Relaxed point defects in ThPd2S4 (I41/a)

Each is one defect in a periodic cell, named by the atoms that it adds and removes. Nearby atoms may have rearranged, and its site needn't be the most stable one. Unless it was free, the lattice is the bulk crystal's, which may come from another functional.

One S vacancy (Pd20S39Th10), relaxed in r2SCAN+rVV10:
69
Lattice="0 0 12.0011 -10.2397 -3.4132 -6.0006 3.4132 -10.2397 6.0006" pbc="T T T"
S -7.72 -3.705 -2.197
S -4.671 -2.56 -0.942
Pd -6.697 -3.306 -0.065
Pd -6.8 -10.27 -0.007
Pd -6.865 -6.788 -0.009
Pd -6.313 -13.443 0.333
S -4.832 -6.024 0.864
S -2.031 -4.172 0.871
S -8.698 -4.074 0.911
Th -3.124 -1.603 1.422
Th -3.45 -8.47 1.471
S -5.657 -2.944 2.005
S -5.829 -9.96 2.076
S -0.982 -7.158 2.112
S -7.832 -7.115 2.121
S 1.007 -3.123 2.118
Pd -5.338 -12.074 2.895
Pd -1.698 -5.119 2.995
Pd -8.42 -5.048 3.046
Pd -5.125 -5.003 2.967
S -2.455 -9.873 3.828
S -4.463 -7.067 3.859
S -2.335 -3.038 3.872
S -8.913 -2.972 4.081
Th -6.821 -8.57 4.494
Th 0.017 -8.559 4.508
Th 0.13 -1.684 4.56
S -5.435 -11.01 5.063
S 1.684 -10.788 5.145
S -8.208 -6.105 5.108
S -1.398 -6.109 5.109
S 1.375 -4.199 5.118
S -5.454 -4.004 5.095
Pd -3.428 -10.192 5.929
Pd -3.463 -6.779 5.976
Pd -3.381 -3.34 5.977
S -8.18 -9.568 6.894
S -1.379 -9.538 6.862
S 1.407 -7.56 6.914
S -5.508 -7.438 6.883
S -1.347 -2.647 6.915
Th -6.916 -5.014 7.443
Th -0.014 -5.127 7.502
Th -6.746 -11.982 7.579
S -4.393 -10.446 8.041
S -2.479 -6.49 8.09
S -4.403 -3.701 8.06
S 2.713 -10.471 8.223
Pd -8.515 -8.58 9.001
Pd -1.677 -8.503 8.965
Pd -5.163 -8.445 8.972
Pd -1.629 -1.628 9.024
Pd 1.796 -8.504 9.062
S -0.752 -10.47 9.8
S -7.784 -10.604 9.899
S 0.958 -6.486 9.892
S -5.926 -6.429 9.854
S -0.991 -3.7 9.895
Th -3.194 -11.723 10.334
Th -3.457 -5.084 10.464
S -4.803 -9.461 11.076
S -2.029 -7.515 11.082
S 2.094 -9.504 11.184
Pd 0.038 -10.216 11.99
Pd 0.002 -6.823 12.004
Pd -0.002 -3.418 12.005
S -2.064 -10.922 12.843
S 0.993 -9.883 14.117
Pd -1.68 -11.89 14.948
